Relaxed structures from a DFT study of an O vacancy holding one H in amorphous In-Ga-Zn oxide (In:Ga:Zn = 1:3:2)

They can include metastable forms and reference structures, such as a clean host or a free molecule. Learned potentials proposed many of the starting structures, and made any amorphous part.

A periodic cell (Ga36HIn12O95Zn24, charge +1), relaxed in HSE06:
168
Lattice="12.7676 0 0 0 12.7676 0 0 0 12.7676" pbc="T T T"
Ga 2.477 6.03 0.036
O 3.396 0.196 0.178
O 8.859 6.555 0.22
O 3.532 4.508 0.266
O 11.334 0.367 0.442
O 5.569 6.72 0.504
Ga 7.281 7.489 0.533
O 4.206 9.579 0.532
Ga 6.924 2.414 0.648
Ga 9.192 3.826 0.557
In 12.516 4.383 0.642
O 7.227 9.398 0.918
O 8.743 2.052 1.03
O 0.48 8.479 1.044
Zn 9.435 0.273 1.089
Ga 2.342 9.232 1.092
Ga 11.75 9.527 1.242
Ga 8.852 10.221 1.18
Ga 12.578 1.425 1.28
O 11.588 6.307 1.344
O 6.523 4.062 1.362
O 2.687 7.398 1.395
Ga 5.079 12.489 1.354
O 10.04 8.854 1.51
Zn 2.287 12.215 1.521
O 6.394 0.974 1.735
O 1.305 5.316 1.749
Zn 5.53 9.622 1.921
O 2.593 2.644 2.001
O 11.852 2.926 2.085
Zn 4.42 6.948 2.105
Ga 0.468 6.959 2.121
In 9.616 6.658 2.236
O 9.419 4.475 2.3
O 0.849 0.39 2.369
O 2.208 10.504 2.441
O 7.469 6.964 2.472
O 8.963 11.547 2.48
Ga 2.691 4.346 2.583
O 3.827 0.146 2.724
H 6.702 1.027 2.651
Zn 6.481 5.089 2.886
O 11.871 10.349 2.862
O 5.719 11.278 2.855
O 4.23 5.286 3.098
Ga 10.554 3.432 3.328
O 5.223 8.301 3.328
Zn 2.56 1.509 3.571
In 0.752 11.392 3.724
O 0.207 7.628 3.84
Zn 7.429 11.152 3.913
Zn 10.314 11.4 3.895
Zn 11.288 8.614 3.977
O 9.957 7.191 4.181
Ga 6.858 7.634 4.158
Ga 4.216 11.872 4.181
O 9.957 1.953 4.286
O 1.869 4.599 4.264
O 11.414 4.426 4.634
O 7.733 9.238 4.577
O 6.658 5.746 4.65
Zn 5.734 1.836 4.846
O 3.861 2.402 4.825
Zn 3.398 5.786 4.798
O 2.926 7.66 4.814
O 11.895 12.257 4.791
Ga 8.196 1.525 4.88
O 2.315 12.445 4.883
Ga 4.369 8.73 4.956
O 8.582 12.328 5.024
Ga 0.39 3.96 5.069
O 0.547 2.116 5.207
O 10.612 9.922 5.23
Ga 1.243 8.199 5.262
O 3.877 10.423 5.327
O 5.531 12.616 5.269
Zn 10.014 5.723 5.497
O 1.001 10.052 5.519
In 11.422 1.289 5.664
O 5.737 7.93 5.855
O 8.701 4.337 6.047
Ga 6.928 4.711 6.149
In 9.101 8.858 6.109
Zn 1.91 1.095 6.282
Ga 3.871 3.347 6.42
In 11.93 10.993 6.545
Ga 2.403 11.124 6.541
O 5.788 3.202 6.553
O 3.424 5.144 6.631
O 8.396 1.558 6.849
O 0.507 4.587 6.841
O 9.743 7.111 6.909
O 1.05 7.398 6.907
Ga 8.721 12.334 6.895
Ga 5.282 11.984 6.987
O 10.582 12.587 7.212
O 3.566 12.5 7.332
O 11.294 2.344 7.439
Ga 1.831 5.79 7.371
O 0.886 12.227 7.38
O 2.729 2.397 7.509
Zn 9.365 3.276 7.536
O 8.804 10.435 7.533
Ga 5.862 7.437 7.592
O 6.478 5.696 7.668
O 6.999 12.248 7.726
O 5.334 10.299 7.806
Zn 6.724 1.88 7.957
O 11.768 9.544 7.951
O 2.392 9.918 8.039
Ga 12.201 3.799 8.066
Zn 0.744 8.792 8.327
O 10.587 4.669 8.437
Ga 7.113 10.385 8.432
O 4.302 7.621 8.524
O 7.134 8.454 8.482
Ga 3.997 9.44 8.802
Zn 10.919 0.927 8.898
In 10.149 6.696 8.861
O 7.705 3.33 9.026
In 3.459 1.248 9.056
Zn 10.308 10.095 9.074
O 1.899 5.772 9.18
Ga 1.06 12.095 9.227
O 5.449 1.271 9.286
Ga 6.96 5.011 9.345
O 0.017 3.636 9.802
Zn 3.785 6.15 9.77
O 8.303 6.142 9.866
O 9.639 8.489 9.92
O 12.727 0.738 10.046
O 10.151 11.942 9.973
O 2.698 12.306 9.995
O 10.136 2.263 10.125
Ga 7.896 7.951 10.11
O 0.073 10.91 10.146
O 0.738 8.171 10.216
O 7.459 10.708 10.223
Zn 10.931 4.054 10.419
O 5.436 5.128 10.351
Ga 0.611 6.334 10.399
O 11.483 6.229 10.461
O 4.482 9.762 10.548
Ga 8.414 2.513 10.571
O 2.609 2.292 10.729
Ga 0.78 2.284 10.756
Ga 8.554 11.99 10.9
O 7.768 0.859 11.023
Zn 5.824 0.815 11.121
Ga 0.479 9.557 11.342
O 3.273 6.944 11.433
O 6.756 8.186 11.498
In 11.609 12.076 11.477
In 3.551 11.27 11.623
Zn 6.393 10.158 11.771
O 7.867 3.634 11.949
Zn 4.637 8.151 11.898
O 0.883 5.545 12.005
Zn 10.596 6.438 12.181
O 5.366 2.336 12.33
O 10.678 4.309 12.345
O 11.753 10.144 12.305
O 1.861 10.256 12.327
In 5.517 4.745 12.387
O 5.622 11.907 12.352
O 0.602 2.452 12.63
O 9.065 11.504 12.6
In 3.195 2.383 12.762

A periodic cell (Ga36HIn12O95Zn24, charge +1), relaxed in r2SCAN:
168
Lattice="12.7676 0 0 0 12.7676 0 0 0 12.7676" pbc="T T T"
In 3.045 2.299 0.12
Ga 2.435 5.878 0.093
O 8.868 6.296 0.233
O 11.211 0.342 0.404
O 3.464 4.364 0.42
Ga 7.288 7.304 0.503
Ga 9.169 4.027 0.552
In 12.476 4.321 0.66
Ga 7.003 2.388 0.819
O 5.846 6.073 0.792
O 4.304 8.958 0.757
O 7.26 9.327 0.759
O 0.475 8.463 1.031
Zn 9.237 0.307 1.079
O 6.912 0.565 1.08
O 8.893 2.216 1.063
Ga 2.362 9.137 1.127
Ga 8.863 10.197 1.097
Ga 12.491 1.34 1.212
Ga 11.731 9.47 1.212
O 11.603 6.304 1.323
O 2.524 7.243 1.435
O 10.018 8.778 1.376
Zn 2.494 12.243 1.607
Ga 5.562 12.303 1.67
O 1.246 5.173 1.798
Zn 5.688 9.531 1.946
Zn 4.382 7.055 1.972
O 11.872 2.852 2.109
Ga 0.53 6.911 2.106
O 2.541 2.571 2.176
O 0.792 0.294 2.282
O 6.528 3.41 2.306
In 9.658 6.69 2.281
O 9.454 4.532 2.35
O 2.276 10.475 2.403
O 9.027 11.475 2.443
O 7.55 7.094 2.451
O 4.107 0.087 2.615
Ga 2.712 4.305 2.657
Zn 6.281 5.294 2.708
O 11.861 10.275 2.842
O 5.977 11.09 2.995
H 7.005 2.993 3.054
O 4.21 5.364 3.07
Ga 10.553 3.392 3.315
O 5.24 8.254 3.35
Zn 1.825 1.522 3.575
In 0.768 11.306 3.671
O 0.246 7.592 3.826
Zn 10.373 11.41 3.857
Zn 11.363 8.614 3.994
Zn 7.615 11.056 3.996
O 10.021 7.224 4.236
Ga 6.87 7.663 4.181
O 10.014 1.928 4.312
O 1.924 4.689 4.339
Ga 4.135 12.076 4.325
O 11.444 4.429 4.602
O 6.656 5.825 4.574
O 7.816 9.189 4.624
O 2.29 12.603 4.626
Zn 3.481 5.88 4.795
O 2.948 7.725 4.796
O 11.939 12.23 4.755
Ga 8.227 1.504 4.862
Zn 5.73 1.873 4.885
Ga 4.366 8.844 4.918
O 3.829 2.408 5.007
O 8.664 12.322 5.025
O 0.642 2.154 5.107
Ga 0.417 4.016 5.057
O 10.644 9.919 5.228
Ga 1.26 8.194 5.254
O 3.763 10.499 5.281
O 5.484 12.734 5.418
Zn 10.118 5.708 5.483
O 0.997 10.047 5.497
In 11.532 1.254 5.669
O 5.704 8.052 5.883
O 8.767 4.363 5.994
Ga 7.013 4.813 6.046
Zn 2.438 1.267 6.117
In 9.188 8.779 6.129
O 5.882 3.355 6.487
Ga 3.973 3.516 6.488
In 11.914 10.94 6.579
Ga 2.34 11.079 6.601
O 3.498 5.312 6.669
O 8.467 1.583 6.822
O 0.486 4.614 6.843
O 9.802 7.026 6.944
O 1.034 7.415 6.905
Ga 8.788 12.288 6.9
O 3.352 12.566 7.154
O 10.616 12.581 7.22
Ga 1.827 5.814 7.344
Ga 5.24 12.338 7.271
O 11.351 2.332 7.442
O 0.777 12.095 7.363
Zn 9.418 3.262 7.458
O 2.746 2.636 7.569
O 6.546 5.779 7.583
Ga 5.803 7.463 7.577
O 8.857 10.332 7.558
O 7.156 12.181 7.742
Zn 6.81 1.996 7.802
O 5.248 10.527 7.933
O 11.738 9.472 8.023
Ga 12.216 3.807 8.088
O 2.365 9.88 8.075
Zn 0.729 8.763 8.37
Ga 7.09 10.399 8.409
O 5.339 1.052 8.517
O 10.547 4.603 8.496
O 7.034 8.483 8.526
O 4.288 7.655 8.596
Ga 3.994 9.494 8.819
Zn 10.864 0.927 8.903
In 10.103 6.665 8.918
In 3.449 1.459 9.101
O 7.669 3.307 9.055
Zn 10.234 10.018 9.09
Ga 6.932 4.997 9.226
O 1.874 5.76 9.168
Ga 1.026 12.146 9.175
Zn 3.743 6.079 9.67
O 12.743 3.665 9.845
O 2.724 12.394 9.819
O 8.227 6.105 9.884
O 10.102 11.904 9.934
O 12.694 0.774 10.003
O 9.542 8.452 10.01
O 5.312 4.897 10.075
Ga 7.789 7.917 10.133
O 10.003 2.167 10.211
O 0.184 10.947 10.229
O 0.85 8.126 10.254
O 7.375 10.623 10.272
Zn 10.845 3.936 10.417
Ga 0.571 6.289 10.387
O 11.473 6.28 10.472
Ga 8.265 2.488 10.638
O 4.409 9.782 10.611
O 2.612 2.444 10.744
Ga 0.776 2.289 10.752
Ga 8.484 11.96 10.835
O 7.548 0.797 10.875
Ga 0.517 9.52 11.366
O 6.584 7.931 11.532
In 3.386 11.407 11.527
In 11.557 12.046 11.461
O 3.628 6.514 11.572
Zn 4.479 8.17 11.734
Zn 6.316 10.043 11.8
Zn 5.955 0.614 11.906
O 0.873 5.507 11.998
O 7.662 3.632 12.091
In 5.268 4.641 12.121
Zn 10.655 6.448 12.215
O 10.677 4.307 12.301
O 2.032 10.024 12.278
O 11.768 10.111 12.283
O 5.301 2.401 12.514
O 9.026 11.516 12.541
O 0.579 2.424 12.627
O 5.311 11.649 12.572
O 2.832 0.251 12.707

A periodic cell (Ga36HIn12O95Zn24, charge +1), relaxed in HSE06:
168
Lattice="12.7676 0 0 0 12.7676 0 0 0 12.7676" pbc="T T T"
In 3.054 2.305 0.115
Ga 2.409 5.903 0.088
O 8.883 6.461 0.201
O 11.246 0.34 0.38
O 3.42 4.377 0.411
Ga 7.276 7.332 0.488
Ga 9.287 3.812 0.591
In 12.486 4.337 0.651
Ga 7.007 2.393 0.84
O 5.84 6.087 0.766
O 4.296 8.953 0.772
O 7.257 9.326 0.765
O 0.47 8.476 1.031
Zn 9.285 0.246 1.105
O 6.845 0.586 1.055
Ga 2.356 9.145 1.135
Ga 8.859 10.179 1.114
Ga 12.506 1.35 1.203
O 8.901 2.114 1.209
Ga 11.741 9.499 1.221
O 11.603 6.301 1.304
O 2.51 7.252 1.43
O 10.043 8.81 1.436
Zn 2.483 12.262 1.615
Ga 5.538 12.295 1.664
O 1.235 5.19 1.789
Zn 4.37 7.063 1.971
Zn 5.689 9.52 1.955
O 11.849 2.859 2.072
Ga 0.505 6.922 2.098
O 2.557 2.58 2.163
In 9.639 6.678 2.231
O 0.793 0.319 2.293
O 6.558 3.422 2.32
O 9.483 4.513 2.313
O 7.525 7.073 2.45
O 2.252 10.489 2.394
O 9.034 11.455 2.458
O 4.101 0.065 2.632
Ga 2.704 4.319 2.629
Zn 6.288 5.306 2.7
O 11.88 10.297 2.849
O 5.995 11.091 2.971
H 7.039 3.011 3.06
O 4.202 5.367 3.052
Ga 10.567 3.393 3.325
O 5.238 8.251 3.361
Zn 1.856 1.538 3.584
In 0.771 11.318 3.679
O 0.24 7.607 3.817
Zn 10.384 11.394 3.87
Zn 11.335 8.604 3.971
Zn 7.615 11.049 3.998
O 10.013 7.198 4.18
Ga 6.869 7.656 4.181
O 10.026 1.943 4.338
O 1.911 4.681 4.312
Ga 4.12 12.075 4.342
O 11.451 4.429 4.6
O 6.643 5.827 4.584
O 7.818 9.173 4.64
O 2.284 12.604 4.629
Zn 3.455 5.877 4.778
O 2.941 7.725 4.803
O 11.944 12.23 4.771
Ga 8.233 1.503 4.865
Zn 5.711 1.868 4.878
Ga 4.363 8.834 4.925
O 3.805 2.397 5.017
O 8.664 12.323 5.03
O 0.636 2.157 5.103
Ga 0.419 4.014 5.056
Ga 1.252 8.2 5.244
O 10.654 9.905 5.235
O 3.758 10.489 5.276
O 5.471 12.732 5.421
Zn 10.105 5.726 5.464
O 1 10.051 5.496
In 11.541 1.251 5.665
O 5.699 8.054 5.891
O 8.753 4.388 6.002
Zn 2.436 1.247 6.139
Ga 6.996 4.817 6.051
In 9.187 8.798 6.139
O 5.865 3.361 6.485
Ga 3.958 3.507 6.49
In 11.917 10.948 6.577
Ga 2.341 11.062 6.606
O 3.468 5.295 6.652
O 8.463 1.585 6.829
O 0.489 4.608 6.84
O 9.821 7.054 6.933
O 1.025 7.417 6.892
Ga 8.787 12.294 6.899
O 3.353 12.542 7.153
O 10.614 12.58 7.221
Ga 1.814 5.82 7.338
Ga 5.24 12.331 7.272
O 11.361 2.327 7.426
Zn 9.433 3.256 7.421
O 0.785 12.085 7.37
O 2.76 2.617 7.587
O 6.528 5.774 7.593
Ga 5.81 7.468 7.581
O 8.857 10.337 7.558
O 7.156 12.174 7.731
Zn 6.801 2.011 7.801
O 5.255 10.528 7.945
O 11.755 9.514 8.03
Ga 12.215 3.801 8.077
O 2.373 9.872 8.078
Zn 0.729 8.765 8.366
Ga 7.095 10.403 8.413
O 5.335 1.045 8.509
O 10.548 4.596 8.472
O 7.039 8.487 8.522
O 4.3 7.662 8.601
Ga 4.001 9.497 8.823
Zn 10.878 0.924 8.9
In 10.075 6.643 8.899
In 3.465 1.459 9.115
O 7.63 3.301 9.09
Zn 10.232 10.009 9.087
Ga 6.913 4.994 9.236
O 1.858 5.782 9.16
Ga 1.044 12.145 9.174
Zn 3.729 6.096 9.67
O 12.747 3.646 9.826
O 2.735 12.407 9.828
O 8.209 6.107 9.869
O 12.712 0.771 10.001
O 9.542 8.43 9.98
O 10.116 11.895 9.961
O 5.304 4.915 10.1
Ga 7.787 7.92 10.131
O 10.006 2.171 10.188
O 0.808 8.129 10.257
O 7.396 10.617 10.27
O 0.224 10.96 10.255
Zn 10.855 3.935 10.401
O 11.454 6.245 10.443
Ga 0.55 6.295 10.378
Ga 8.272 2.458 10.63
O 4.391 9.791 10.614
Ga 0.784 2.289 10.749
O 2.619 2.436 10.746
O 7.556 0.774 10.878
Ga 8.499 11.947 10.854
Ga 0.523 9.521 11.379
O 6.573 7.964 11.517
In 3.379 11.411 11.531
In 11.588 12.044 11.45
O 3.612 6.525 11.573
Zn 4.475 8.18 11.743
Zn 6.313 10.058 11.79
Zn 5.959 0.634 11.919
O 0.859 5.524 11.987
O 7.782 3.531 12.149
In 5.204 4.676 12.13
Zn 10.631 6.442 12.188
O 10.693 4.283 12.3
O 2.042 10.022 12.28
O 11.778 10.122 12.287
O 5.311 2.462 12.506
O 0.585 2.434 12.619
O 9.013 11.497 12.562
O 5.298 11.65 12.564
O 2.865 0.261 12.715
